Relaxed structures: R-3c IrF3(01-12) on R-3c Al2O3(01-12)

1 cell of IrF3(01-12) on 1 of Al2O3(01-12), with [2-1-10] along [2-1-10]; the film is strained by −2.9% and −4.2% in the plane and +1.6% along its normal. The learned potential PET-MAD placed the film on the substrate, for up to three pairs of terminations. DFT then relaxed up to 6 Å on each side of the interface, with the rest of the substrate held and the rest of the film rigid, and the same atoms of each slab alone.

The interface (20 Al, 36 F, 12 Ir and 30 O atoms), relaxed in r2SCAN+rVV10:
98
Lattice="4.7491 0 0 0 5.1145 0 0 0 51.84" pbc="T T F"
O 3.141 1.017 6.55
O 3.983 3.575 6.552
Al 4.614 0.123 6.959
Al 2.51 2.68 6.959
O 0.93 1.597 7.465
O 1.445 4.154 7.465
Al 2.357 0.474 8.24
Al 0.019 3.032 8.241
O 3.11 2.291 8.689
O 4.014 4.849 8.69
O 1.638 0.562 9.966
O 0.736 3.118 9.967
Al 2.376 2.348 10.352
Al 4.748 4.905 10.353
O 3.829 1.233 11.06
O 3.295 3.791 11.06
Al 2.375 0.119 11.768
Al 0 2.676 11.768
O 1.647 1.909 12.123
O 0.727 4.466 12.123
O 3.102 0.206 13.469
O 4.022 2.763 13.469
Al 2.375 1.996 13.824
Al 0 4.553 13.824
O 0.92 0.881 14.532
O 1.454 3.438 14.532
Al 0 2.323 15.24
Al 2.375 4.881 15.24
O 3.102 1.556 15.595
O 4.022 4.114 15.595
O 0.727 2.411 16.94
O 1.647 4.968 16.94
Al 2.375 1.643 17.296
Al 0 4.201 17.296
O 3.827 0.524 17.996
O 3.298 3.085 18.02
Al 4.74 1.967 18.719
Al 2.389 4.53 18.725
O 1.637 1.196 19.051
O 0.741 3.763 19.1
O 4.026 1.976 20.397
O 3.141 4.673 20.444
Al 2.346 1.321 20.717
Al 0.075 3.866 20.837
O 1.514 2.721 21.487
O 1.016 0.224 21.585
Al 4.716 1.672 22.202
Al 2.543 4.193 22.197
O 4.068 3.325 22.407
O 3.279 0.748 22.93
F 1.775 3.873 23.704
F 0.404 1.619 24.434
F 4.123 4.09 24.72
Ir 3.435 0.755 25.09
Ir 1.045 3.324 25.398
F 2.742 2.454 25.897
F 1.795 5.07 25.963
F 4.093 0.506 27.042
F 0.156 2.976 27.149
F 1.686 1.138 28.235
F 2.625 3.698 28.22
Ir 3.349 0.301 28.918
Ir 0.981 2.849 28.954
F 4.076 2.015 29.64
F 0.262 4.572 29.636
F 2.536 0.098 30.769
F 1.801 2.654 30.769
F 0.258 0.733 31.895
F 4.073 3.286 31.898
Ir 0.981 2.443 32.594
Ir 3.355 5 32.594
F 2.637 1.6 33.288
F 1.701 4.157 33.292
F 0.162 2.24 34.421
F 4.175 4.796 34.421
F 2.632 2.875 35.547
F 1.699 0.313 35.55
Ir 0.981 2.027 36.246
Ir 3.355 4.585 36.246
F 4.076 1.184 36.944
F 0.262 3.742 36.94
F 1.801 1.823 38.073
F 2.536 4.382 38.073
F 4.073 2.455 39.202
F 0.258 5.017 39.199
Ir 0.985 1.611 39.909
Ir 3.356 4.17 39.904
F 2.642 0.769 40.604
F 1.705 3.326 40.608
F 0.154 1.394 41.733
F 4.148 3.963 41.731
F 2.569 2.019 42.878
F 1.625 4.571 42.878
Ir 0.889 1.183 43.589
Ir 3.276 3.732 43.581
F 0.143 2.874 44.336
F 4.004 0.317 44.364
F 2.474 3.407 45.286

The strained slab of R-3c IrF3(01-12) alone (36 F and 12 Ir atoms), relaxed in r2SCAN+rVV10:
48
Lattice="4.7491 0 0 0 5.1145 0 0 0 35.84" pbc="T T F"
F 1.867 3.584 7.057
F 0.328 1.535 8.005
F 4.212 4.101 8.022
Ir 3.459 0.661 8.771
Ir 1.078 3.227 8.765
F 2.711 2.364 9.497
F 1.798 4.928 9.486
F 4.203 0.446 10.615
F 0.196 2.984 10.621
F 1.709 1.088 11.741
F 2.652 3.649 11.738
Ir 3.365 0.252 12.433
Ir 0.995 2.806 12.438
F 4.091 1.966 13.14
F 0.277 4.524 13.136
F 2.551 0.05 14.269
F 1.816 2.606 14.269
F 0.273 0.684 15.395
F 4.088 3.237 15.398
Ir 0.996 2.395 16.094
Ir 3.37 4.952 16.094
F 2.652 1.552 16.788
F 1.716 4.108 16.792
F 0.177 2.192 17.921
F 4.19 4.747 17.921
F 2.647 2.826 19.047
F 1.714 0.265 19.05
Ir 0.996 1.979 19.746
Ir 3.37 4.537 19.746
F 4.091 1.136 20.444
F 0.277 3.694 20.44
F 1.816 1.775 21.573
F 2.551 4.334 21.573
F 4.088 2.407 22.702
F 0.273 4.968 22.699
Ir 1 1.563 23.409
Ir 3.371 4.122 23.404
F 2.656 0.72 24.104
F 1.72 3.278 24.108
F 0.169 1.346 25.233
F 4.163 3.915 25.231
F 2.584 1.971 26.378
F 1.64 4.523 26.378
Ir 0.904 1.135 27.088
Ir 3.291 3.684 27.081
F 0.158 2.826 27.836
F 4.019 0.269 27.863
F 2.489 3.358 28.786
